Relaxed surfaces of Li2AgF4 (P21/c)

Miller indices refer to the conventional cell with roughly a = 3.1 Å, b = 9.5 Å, c = 5.6 Å, beta = 113.0°. A slab's termination, or an adsorbate's site, needn't be the most stable one. Unless it was free, the lattice is the bulk crystal's, which may come from another functional.

A (10-2) slab (10 Ag, 40 F and 20 Li atoms, net moment 10 μB), relaxed in r2SCAN:
70
Lattice="6.3754 0 0 0 9.3698 0 0 0 26.5858" pbc="T T F"
F 5.505 6.456 7.386
F 2.318 7.599 7.386
Li 1.174 6.135 7.887
Li 4.362 7.919 7.887
F 3.748 0.47 8.054
F 0.56 4.215 8.054
Ag 1.734 0.016 8.218
Ag 4.922 4.669 8.218
F 2.927 5.166 8.414
F 6.114 8.889 8.414
Li 5.306 1.268 8.899
Li 2.119 3.417 8.899
F 1.145 1.776 9.252
F 4.332 2.909 9.252
F 0.812 6.435 9.795
F 3.999 7.62 9.795
Li 2.898 6.048 10.265
Li 6.086 8.007 10.265
F 5.364 0.592 10.683
F 2.176 4.093 10.683
Ag 0.195 4.698 10.795
Ag 3.382 9.356 10.795
F 4.586 5.242 10.93
F 1.398 8.813 10.93
Li 0.746 1.392 11.289
Li 3.933 3.293 11.289
F 2.835 1.731 11.832
F 6.023 2.954 11.832
F 2.472 6.416 12.239
F 5.66 7.639 12.239
Li 4.568 6.074 12.779
Li 1.38 7.981 12.779
F 0.704 0.594 13.158
F 3.892 4.091 13.158
Ag 5.099 0 13.293
Ag 1.911 4.685 13.293
F 6.306 5.279 13.427
F 3.118 8.776 13.427
Li 2.442 1.389 13.806
Li 5.63 3.296 13.806
F 4.538 1.731 14.347
F 1.35 2.954 14.347
F 4.175 6.416 14.754
F 0.987 7.639 14.754
Li 6.265 6.077 15.297
Li 3.077 7.978 15.297
F 2.424 0.557 15.656
F 5.612 4.128 15.656
Ag 0.44 0.013 15.791
Ag 3.628 4.672 15.791
F 1.646 5.277 15.903
F 4.834 8.777 15.903
Li 4.112 1.363 16.321
Li 0.924 3.322 16.321
F 6.199 1.75 16.791
F 3.011 2.935 16.791
F 5.866 6.46 17.334
F 2.678 7.594 17.334
Li 1.704 5.953 17.687
Li 4.892 8.102 17.687
F 4.084 0.481 18.171
F 0.896 4.204 18.171
Ag 5.276 4.701 18.368
Ag 2.088 9.354 18.368
F 3.263 5.155 18.532
F 0.075 8.899 18.532
Li 5.836 1.45 18.699
Li 2.649 3.235 18.699
F 1.505 1.771 19.2
F 4.693 2.914 19.2

A (11-1) slab (8 Ag, 32 F and 16 Li atoms, net moment 8 μB), relaxed in r2SCAN:
56
Lattice="5.3052 0 0 -0.3138 9.8421 0 0 0 26.3541" pbc="T T F"
Li 4.887 7.158 7.66
F 0.596 8.617 7.796
F 3.437 0.158 7.946
F 0.565 5.803 8.246
F 3.265 6.907 8.459
Ag 2.377 5.007 8.768
Ag 5.252 0.245 8.877
Li 2.733 1.614 9.008
F 1.58 3.056 9.033
Li 2.176 8.454 9.054
F 4.145 4.257 9.511
F 1.737 0.352 9.941
F 4.261 1.606 10.134
Li 5.094 5.921 10.139
Li 0.146 3.118 10.439
F 0.957 7.485 10.533
F 3.486 8.665 10.713
F 0.992 4.816 11.135
Li 3.052 0.647 11.565
F 3.759 5.925 11.594
Ag 2.823 4.037 11.746
Ag -0.02 8.912 11.722
F 1.911 2.156 11.961
Li 2.557 7.399 12.012
F 4.65 3.236 12.316
F 1.797 9.189 12.701
F 4.615 0.521 12.912
Li 0.116 5.039 12.99
Li 0.511 2.038 13.364
F 1.317 6.556 13.442
F 3.822 7.729 13.653
F 1.282 3.84 14.038
Li 3.062 9.519 14.343
F 4.022 4.921 14.393
Ag 3.109 3.04 14.608
Ag 0.334 8.006 14.632
F 2.173 1.151 14.76
Li 2.881 6.429 14.789
F 4.941 2.26 15.219
F 2.133 8.254 15.641
F 4.662 9.434 15.821
Li 0.481 3.958 15.915
Li 0.838 1.155 16.216
F 1.672 5.47 16.22
F 4.196 6.725 16.413
F 1.788 2.819 16.843
F 4.353 4.021 17.321
Li 3.2 5.462 17.346
Li 3.443 8.464 17.3
Ag 0.681 6.831 17.477
Ag 3.556 2.069 17.586
F 2.668 0.169 17.895
F 0.063 1.273 18.108
F 2.496 6.918 18.408
F 5.023 8.302 18.558
Li 0.732 9.761 18.694
